Relaxed point defects in BaBi3 (Pm-3m)

Each is one defect in a periodic cell, named by the atoms that it adds and removes. Nearby atoms may have rearranged, and its site needn't be the most stable one. Unless it was free, the lattice is the bulk crystal's, which may come from another functional.

One interstitial H atom (Ba2Bi6H), relaxed in r2SCAN+rVV10 with the lattice free:
9
Lattice="5.1865 5.1861 0.0432 5.2396 -0.0114 5.0847 0.0111 -5.2396 -5.0846" pbc="T T T"
H 6.014 0.895 -2.626
Ba 5.031 -0.088 -0.277
Ba 5.28 -5.09 -0.014
Bi 7.608 2.488 0.011
Bi 7.631 -0.041 2.29
Bi 5.078 2.512 2.29
Bi 5.07 -2.437 2.497
Bi 2.683 -0.049 2.497
Bi 7.87 2.751 4.942
